Relaxed surfaces of SnSO4 (Pnma)

Miller indices refer to the conventional cell with roughly a = 8.8 Å, b = 5.3 Å, c = 7.1 Å. A slab's termination, or an adsorbate's site, needn't be the most stable one. Unless it was free, the lattice is the bulk crystal's, which may come from another functional.

A (011) slab (48 O, 12 S and 12 Sn atoms), relaxed in r2SCAN+rVV10 with the first 28 atoms held:
72
Lattice="8.7504 0 0 0 8.8778 0 0 0 27.3605" pbc="T T F"
Sn 2.491 1.556 11.406
Sn 1.884 5.995 11.406
Sn 6.866 1.179 11.689
Sn 6.259 5.618 11.689
O 5.252 2.506 12.514
O 7.873 6.945 12.514
O 1.762 4.21 12.749
O 2.613 8.649 12.749
O 0.877 1.981 12.909
O 3.498 6.42 12.909
O 8.089 3.843 13.025
O 5.037 8.282 13.025
S 0.678 3.388 13.368
S 3.697 7.827 13.368
S 5.053 2.558 13.993
S 8.072 6.997 13.993
O 3.714 2.102 14.335
O 0.662 6.541 14.335
O 5.252 3.965 14.451
O 7.873 8.404 14.451
O 6.137 1.736 14.611
O 6.988 6.175 14.611
O 0.877 3.439 14.847
O 3.498 7.878 14.847
Sn 1.884 0.328 15.671
Sn 2.491 4.767 15.671
Sn 6.866 4.389 15.955
Sn 6.259 8.828 15.955
Sn 1.41 2.997 7.729
Sn 2.965 7.436 7.729
O 7.793 3.865 8.18
O 5.332 8.304 8.18
O 1.716 0.923 8.446
O 2.659 5.362 8.446
O 3.406 3.127 8.738
O 0.969 7.566 8.738
O 8.076 0.517 8.833
O 5.05 4.956 8.833
S 0.652 0.083 9.156
S 3.723 4.522 9.156
S 7.993 3.809 9.616
S 5.133 8.248 9.616
O 0.672 3.285 9.808
O 3.703 7.723 9.808
O 5.19 0.707 10.269
O 7.03 2.932 10.311
O 7.936 5.146 10.269
O 6.096 7.371 10.311
O 0.92 0.206 10.624
O 3.455 4.645 10.624
O 7.83 1.301 16.737
O 5.295 5.74 16.737
O 2.655 3.014 17.05
O 1.721 7.453 17.05
O 3.56 0.799 17.091
O 0.815 5.238 17.091
O 5.047 2.661 17.553
O 8.079 7.1 17.553
S 3.617 2.136 17.745
S 0.758 6.575 17.745
S 8.098 1.424 18.205
S 5.027 5.863 18.205
O 0.675 0.99 18.528
O 3.701 5.429 18.528
O 7.781 2.819 18.623
O 5.344 7.258 18.623
O 7.034 0.584 18.915
O 6.091 5.023 18.915
O 3.418 2.081 19.18
O 0.957 6.52 19.18
Sn 5.785 2.949 19.632
Sn 7.34 7.388 19.632

A (210) slab (64 O, 16 S and 16 Sn atoms), relaxed in r2SCAN+rVV10 with the first 44 atoms held:
96
Lattice="7.0932 0 0 0 13.8049 0 0 0 27.1474" pbc="T T F"
O 5.649 1.879 10.946
O 4.991 8.781 10.946
Sn 5.084 4.029 11.27
O 2.102 5.605 11.281
Sn 5.556 10.931 11.27
O 1.444 12.507 11.281
O 0.225 4.106 11.365
O 3.322 11.008 11.365
S 4.8 0.815 11.56
S 5.84 7.717 11.56
S 1.254 4.793 12.203
S 2.293 11.696 12.203
O 3.772 1.502 12.399
O 6.868 8.405 12.399
O 5.649 0.003 12.483
Sn 1.537 1.579 12.493
O 4.991 6.906 12.483
Sn 2.009 8.482 12.493
O 2.102 3.729 12.818
O 1.444 10.632 12.818
O 0.684 5.642 13.239
O 2.863 12.545 13.239
O 6.409 2.739 13.908
O 4.23 9.641 13.908
O 4.991 4.652 14.33
O 5.649 11.555 14.33
O 2.102 1.476 14.665
Sn 5.556 6.802 14.654
O 3.322 6.879 14.749
O 1.444 8.378 14.665
Sn 5.084 13.704 14.654
O 0.225 13.782 14.749
S 5.84 3.588 14.944
S 4.8 10.491 14.944
S 1.254 0.664 15.587
S 2.293 7.566 15.587
O 6.868 4.275 15.783
O 3.772 11.178 15.783
O 4.991 2.776 15.867
Sn 2.009 4.353 15.877
O 5.649 9.679 15.867
Sn 1.537 11.255 15.877
O 1.444 6.502 16.202
O 2.102 13.405 16.202
O 4.219 4.148 7.182
O 6.421 11.05 7.182
O 5.813 5.954 7.643
O 4.827 12.857 7.643
O 3.183 1.32 8.017
O 1.211 2.745 8.042
O 0.364 8.223 8.017
O 2.336 9.648 8.042
S 4.868 4.931 8.187
S 5.772 11.834 8.187
Sn 5.279 1.14 8.288
Sn 5.361 8.043 8.288
S 2.134 2.019 8.87
S 1.413 8.921 8.87
O 3.896 5.739 9.037
O 6.744 12.642 9.037
O 5.631 4.063 9.149
Sn 1.685 5.656 9.095
O 5.009 10.966 9.149
Sn 1.861 12.559 9.095
O 1.43 0.881 9.585
O 2.116 7.783 9.585
O 2.802 2.857 9.887
O 0.744 9.759 9.887
O 6.375 6.898 10.471
O 4.265 13.801 10.471
O 0.718 1.483 16.676
O 2.829 8.385 16.676
O 4.291 5.524 17.261
O 6.349 12.427 17.261
O 4.977 0.598 17.562
O 5.663 7.5 17.562
O 1.462 4.318 17.999
O 2.084 11.22 17.999
O 3.197 2.642 18.11
Sn 5.408 2.725 18.052
O 0.349 9.545 18.11
Sn 5.232 9.627 18.052
S 4.959 6.362 18.277
S 5.681 13.265 18.277
Sn 1.732 0.338 18.859
Sn 1.815 7.241 18.859
S 2.225 3.45 18.961
S 1.321 10.353 18.961
O 6.73 0.158 19.13
O 5.882 5.636 19.105
O 3.91 7.061 19.13
O 4.758 12.538 19.105
O 1.28 2.427 19.504
O 2.266 9.329 19.504
O 2.874 4.234 19.966
O 0.673 11.136 19.966

A (110) slab (48 O, 12 S and 12 Sn atoms), relaxed in r2SCAN+rVV10 with the first 26 atoms held:
72
Lattice="7.0932 0 0 0 10.2504 0 0 0 29.1089" pbc="T T F"
O 4.23 6.21 11.931
O 0.684 2.214 12.62
S 4.8 7.354 12.629
O 2.102 0.269 12.854
O 1.444 5.267 13.063
O 3.772 8.279 13.194
Sn 1.537 8.383 13.257
Sn 5.556 3.776 13.573
O 3.322 3.88 13.637
O 5.649 6.892 13.768
O 4.991 1.64 13.976
S 2.293 4.806 14.201
O 6.409 9.945 14.21
S 5.84 0.838 14.908
O 2.863 5.949 14.899
O 1.444 4.004 15.133
O 2.102 9.002 15.341
O 6.868 1.764 15.472
Sn 2.009 1.868 15.536
Sn 5.084 7.511 15.852
O 0.225 7.615 15.915
O 4.991 0.376 16.046
O 5.649 5.374 16.255
O 4.23 3.429 16.489
S 1.254 8.541 16.48
O 0.684 9.684 17.178
O 5.831 0.253 7.094
O 4.505 8.494 7.617
S 4.982 9.838 8.022
O 3.82 0.448 8.447
O 1.165 7.813 8.457
Sn 1.668 0.208 8.864
O 3.2 6.679 9.229
O 4.914 4.217 9.342
Sn 5.392 7.056 9.265
O 5.739 9.524 9.342
S 2.018 7.499 9.594
O 6.158 2.17 9.875
O 2.478 8.804 10.199
S 5.706 3.509 10.322
O 1.28 6.726 10.637
O 6.867 4.361 10.74
O 2.084 1.479 10.752
Sn 1.965 4.593 11.02
Sn 5.158 0.388 11.165
O 0.222 0.121 11.399
O 4.886 3.251 11.572
O 5.614 8.128 11.647
S 1.26 1.067 11.929
S 4.807 4.577 17.18
O 1.34 2.393 17.537
O 2.067 7.766 17.462
O 3.769 5.523 17.71
Sn 1.611 5.255 17.944
Sn 5.512 1.05 18.089
O 3.321 1.283 18.369
O 5.63 4.164 18.357
O 4.827 9.169 18.472
S 2.16 2.135 18.787
O 6.024 7.09 18.91
O 2.612 3.474 19.234
S 5.564 8.395 19.515
O 1.368 1.427 19.767
O 2.192 6.37 19.767
Sn 1.845 8.838 19.844
O 6.747 9.215 19.88
Sn 5.215 5.435 20.245
O 0.274 5.196 20.661
O 4.712 8.081 20.652
S 1.435 6.056 21.087
O 0.959 7.4 21.492
O 2.284 5.391 22.015

A (100) slab (32 O, 8 S and 8 Sn atoms), relaxed in r2SCAN+rVV10 with the first 24 atoms held:
48
Lattice="5.3387 0 0 0 7.0932 0 0 0 33.1041" pbc="T T F"
O 4.004 0.684 12.838
S 1.335 5.84 12.855
O 0.122 4.991 13.054
O 2.547 4.991 13.054
O 1.335 6.868 13.939
Sn 1.335 2.009 14.061
Sn 4.004 5.556 14.668
O 4.004 3.322 14.79
O 2.791 1.444 15.675
O 5.217 1.444 15.675
S 4.004 2.293 15.874
O 1.335 4.23 15.89
O 4.004 2.863 17.214
S 1.335 4.8 17.23
O 0.122 5.649 17.429
O 2.547 5.649 17.429
O 1.335 3.772 18.314
Sn 1.335 1.537 18.436
Sn 4.004 5.084 19.043
O 4.004 0.225 19.165
O 2.791 2.102 20.05
O 5.217 2.102 20.05
S 4.004 1.254 20.249
O 1.335 6.409 20.266
O 1.335 3.917 7.324
S 1.335 4.698 8.519
O 0.129 5.573 8.669
O 2.54 5.573 8.669
Sn 1.335 1.625 9.681
O 1.335 3.792 9.755
Sn 4.004 5.107 10.235
O 4.004 0.202 10.405
O 2.794 2.075 11.276
O 5.214 2.075 11.276
S 4.004 1.224 11.491
O 1.335 6.426 11.524
O 4.004 0.667 21.58
S 1.335 5.869 21.613
O 0.125 5.019 21.828
O 2.544 5.019 21.828
O 1.335 6.891 22.699
Sn 1.335 1.986 22.869
O 4.004 3.302 23.349
Sn 4.004 5.469 23.423
O 2.799 1.521 24.435
O 5.209 1.521 24.435
S 4.004 2.395 24.585
O 4.004 3.176 25.78

A (111) slab (48 O, 12 S and 12 Sn atoms), relaxed in r2SCAN+rVV10 with the first 28 atoms held:
72
Lattice="8.8778 0 0 3.2104 9.7347 0 0 0 27.1112" pbc="T T F"
O 2.981 6.274 11.154
O 3.806 1.077 11.339
O 4.318 9.048 11.938
O 5.143 3.85 12.123
S 0.653 0.667 12.217
Sn 6.093 6.818 12.336
O 7.42 8.63 12.303
Sn 10.532 7.363 12.602
O 8.123 0.645 12.716
O 8.245 3.82 12.677
O 1.475 1.371 13.248
O 10.107 5.254 13.247
S 5.092 3.381 13.539
O 7.878 6.12 13.491
O 5.914 2.135 13.62
S 8.7 4.874 13.572
O 3.685 3.001 13.864
O 3.439 6.884 13.864
O 5.547 4.435 14.434
O 5.668 7.61 14.395
Sn 3.26 0.892 14.509
Sn 7.699 1.437 14.775
O 9.582 9.36 14.808
S 4.261 7.588 14.895
O 8.649 4.405 14.988
O 3.806 8.942 15.174
O 9.986 7.178 15.772
O 1.932 1.981 15.957
O 3.727 2.989 6.951
O 7.969 5.581 8.07
O 3.809 0.899 8.238
S 3.616 2.379 8.226
Sn 8.935 7.919 8.68
O 2.179 2.486 8.813
Sn 1.689 0.168 9.027
O 2.407 5.429 9.013
O 4.306 6.99 9.234
O 4.476 3.045 9.264
S 7.982 5.177 9.46
O 10.932 7.798 9.507
O 8.856 4.004 9.716
S 2.992 6.615 9.678
O 6.633 4.816 9.977
O 6.448 8.773 10.113
O 8.481 6.374 10.263
O 8.765 9.351 10.437
Sn 6.217 2.726 10.58
Sn 1.973 3.743 10.631
O 0.729 1.43 10.928
S 7.415 9.443 11.058
S 9.587 8.547 16.053
O 4.185 6.825 16.183
Sn 2.941 4.512 16.48
Sn 7.575 5.529 16.532
O 8.237 8.639 16.675
O 5.311 1.881 16.848
O 10.554 9.217 16.999
O 7.159 3.439 17.134
S 1.922 1.64 17.433
O 4.936 4.251 17.396
O 2.86 0.457 17.604
S 5.809 3.078 17.651
O 9.315 5.21 17.847
O 0.607 1.265 17.877
O 2.507 2.826 18.098
Sn 3.225 8.087 18.084
O 2.735 5.769 18.298
Sn 4.856 0.336 18.431
S 10.175 5.876 18.885
O 9.982 7.356 18.874
O 5.823 2.674 19.041
O 10.065 5.266 20.16

A (012) slab (64 O, 16 S and 16 Sn atoms), relaxed in r2SCAN+rVV10 with the first 36 atoms held:
96
Lattice="8.7504 0 0 0 12.8187 0 0 0 27.967" pbc="T T F"
Sn 2.491 0.522 11.571
O 1.762 3.472 11.955
S 8.072 6.513 12.201
O 7.873 7.993 12.165
O 5.252 1.787 12.3
O 8.089 3.218 12.337
O 0.662 6.198 12.675
O 3.498 7.629 12.713
O 0.877 1.423 12.848
S 0.678 2.902 12.812
Sn 1.884 9.155 13.048
O 6.988 5.944 13.058
Sn 6.259 8.894 13.442
O 2.613 12.104 13.432
O 5.252 3.807 13.642
S 5.053 2.327 13.678
O 7.873 10.42 13.777
O 5.037 11.85 13.814
O 3.714 2.012 14.153
O 0.877 3.443 14.19
O 3.498 10.056 14.325
S 3.697 11.535 14.289
O 6.137 1.758 14.535
Sn 2.491 4.969 14.525
Sn 6.866 4.708 14.919
O 1.762 7.918 14.909
O 7.873 12.44 15.119
S 8.072 10.96 15.155
O 5.252 6.234 15.254
O 8.089 7.665 15.292
O 0.662 10.645 15.63
O 3.498 12.076 15.667
O 0.877 5.87 15.802
S 0.678 7.349 15.766
O 6.988 10.391 16.012
Sn 6.259 0.522 16.396
Sn 1.713 0.877 7.603
O 7.847 1.678 7.75
O 2.703 3.117 7.668
O 5.121 3.082 8.228
S 3.789 2.676 8.589
O 3.619 1.175 8.673
Sn 2.912 9.336 9.037
O 1.712 11.813 8.998
S 8.078 2.086 9.108
O 5.341 10.164 9.232
O 8.042 3.58 9.297
O 0.728 1.644 9.499
O 8.066 11.586 9.556
S 0.663 11.258 9.938
O 3.472 3.227 9.964
O 0.941 9.79 9.981
O 7.084 1.568 10.094
Sn 1.921 4.716 10.151
O 2.775 7.603 10.394
S 5.114 10.662 10.573
Sn 6.447 4.179 10.694
O 5.191 12.153 10.661
O 7.883 5.93 10.841
O 3.681 10.28 10.93
O 5.145 7.318 10.969
O 0.948 11.813 11.306
O 3.514 5.579 11.432
S 3.788 7.045 11.368
O 6.059 10.128 11.577
Sn 6.854 0.153 11.836
Sn 1.897 0.891 16.131
O 2.691 3.734 16.39
O 5.236 8.284 16.535
S 4.963 6.818 16.599
O 7.802 2.049 16.661
O 5.07 3.583 17.037
O 3.605 6.545 16.998
O 0.867 7.933 17.126
O 3.559 1.709 17.306
Sn 2.304 9.683 17.273
S 3.637 3.201 17.394
O 5.975 6.259 17.573
Sn 6.83 9.146 17.816
O 1.666 12.294 17.873
S 8.088 2.605 18.029
O 7.809 4.073 17.986
O 5.278 10.636 18.003
O 0.684 2.276 18.411
O 8.022 12.218 18.468
O 3.41 3.699 18.735
O 0.709 10.282 18.671
Sn 5.839 4.526 18.93
S 0.672 11.777 18.859
O 7.038 2.049 18.969
O 5.131 12.687 19.294
S 4.962 11.187 19.378
O 3.63 10.78 19.739
O 0.904 12.184 20.217
O 6.048 10.745 20.299
Sn 7.038 0.166 20.364

A (110) slab (48 O, 12 S and 12 Sn atoms), relaxed in r2SCAN+rVV10 with the first 28 atoms held:
72
Lattice="7.0932 0 0 0 10.2504 0 0 0 28.6574" pbc="T T F"
O 6.868 1.764 11.828
Sn 2.009 1.868 11.892
Sn 5.084 7.511 12.208
O 0.225 7.615 12.271
O 4.991 0.376 12.403
O 5.649 5.374 12.611
O 4.23 3.429 12.845
S 1.254 8.541 12.836
S 4.8 4.573 13.543
O 0.684 9.684 13.534
O 2.102 7.739 13.768
O 1.444 2.487 13.976
O 3.772 5.499 14.107
Sn 1.537 5.603 14.171
Sn 5.556 0.996 14.487
O 3.322 1.1 14.55
O 5.649 4.111 14.681
O 4.991 9.109 14.89
S 2.293 2.025 15.115
O 6.409 7.164 15.123
O 2.863 3.169 15.813
S 5.84 8.308 15.821
O 1.444 1.224 16.046
O 2.102 6.222 16.255
O 6.868 9.234 16.386
Sn 2.009 9.338 16.449
Sn 5.084 4.731 16.765
O 0.225 4.835 16.829
O 2.674 1.449 7.474
O 0.779 10.216 7.928
O 5.293 5.757 8.072
Sn 5.764 0.033 8.25
O 6.095 8.054 8.247
S 1.905 0.842 8.514
S 5.183 7.019 8.789
O 3.829 7.575 8.842
O 2.743 10.091 9.29
O 1.269 1.783 9.455
O 1.391 5.241 9.455
Sn 1.764 8.119 9.65
Sn 5.701 4.249 9.99
O 3.542 4.258 10.027
O 5.635 6.678 10.212
O 4.93 1.778 10.387
O 6.269 10.04 10.445
S 2.312 4.948 10.537
O 2.724 6.192 11.244
S 5.762 0.952 11.264
O 1.649 4.046 11.541
O 2.11 9 11.71
O 4.984 7.849 16.948
O 5.444 2.553 17.116
O 4.369 0.406 17.414
S 1.331 5.646 17.394
S 4.781 1.65 18.121
O 0.824 6.809 18.213
O 2.164 4.82 18.27
O 1.458 10.171 18.445
O 3.552 2.341 18.63
Sn 1.392 2.349 18.667
Sn 5.329 8.729 19.008
O 5.702 1.357 19.203
O 5.824 4.816 19.203
O 4.351 6.757 19.368
O 3.264 9.273 19.816
S 1.911 9.83 19.869
S 5.188 5.757 20.143
Sn 1.329 6.565 20.408
O 0.998 8.794 20.411
O 1.801 0.842 20.585
O 6.314 6.633 20.73
O 4.419 5.149 21.183

A (100) slab (48 O, 12 S and 12 Sn atoms), relaxed in r2SCAN+rVV10 with the first 32 atoms held:
72
Lattice="5.3387 0 0 0 7.0932 0 0 0 41.8545" pbc="T T F"
O 2.791 1.444 15.675
O 5.217 1.444 15.675
S 4.004 2.293 15.874
O 1.335 4.23 15.89
O 4.004 2.863 17.214
S 1.335 4.8 17.23
O 0.122 5.649 17.429
O 2.547 5.649 17.429
O 1.335 3.772 18.314
Sn 1.335 1.537 18.436
Sn 4.004 5.084 19.043
O 4.004 0.225 19.165
O 2.791 2.102 20.05
O 5.217 2.102 20.05
S 4.004 1.254 20.249
O 1.335 6.409 20.266
O 4.004 0.684 21.589
S 1.335 5.84 21.605
O 0.122 4.991 21.804
O 2.547 4.991 21.804
O 1.335 6.868 22.689
Sn 1.335 2.009 22.811
Sn 4.004 5.556 23.418
O 4.004 3.322 23.54
O 2.791 1.444 24.425
O 5.217 1.444 24.425
S 4.004 2.293 24.624
O 1.335 4.23 24.641
O 4.004 2.863 25.964
S 1.335 4.8 25.981
O 0.122 5.649 26.18
O 2.547 5.649 26.18
O 1.335 3.918 7.323
S 1.335 4.71 8.51
O 0.13 5.586 8.652
O 2.54 5.586 8.652
Sn 1.335 1.647 9.675
O 1.335 3.814 9.754
Sn 4.004 5.132 10.22
O 4.004 0.229 10.366
O 2.795 2.087 11.271
O 5.213 2.087 11.271
S 4.004 1.232 11.471
O 1.335 6.469 11.535
O 4.004 0.661 12.805
S 1.335 5.859 12.854
O 0.124 5.006 13.04
O 2.546 5.006 13.04
O 1.335 6.866 13.964
Sn 1.335 2 14.07
Sn 4.004 5.551 14.652
O 4.004 3.317 14.786
O 1.335 3.776 27.069
Sn 1.335 1.542 27.203
Sn 4.004 5.093 27.784
O 4.004 0.227 27.89
O 2.793 2.087 28.814
O 5.215 2.087 28.814
S 4.004 1.234 29
O 1.335 6.432 29.05
O 4.004 0.624 30.32
S 1.335 5.861 30.383
O 0.126 5.006 30.583
O 2.543 5.006 30.583
O 1.335 6.864 31.488
Sn 1.335 1.961 31.635
O 4.004 3.279 32.1
Sn 4.004 5.447 32.18
O 2.799 1.507 33.203
O 5.209 1.507 33.203
S 4.004 2.383 33.344
O 4.004 3.176 34.532
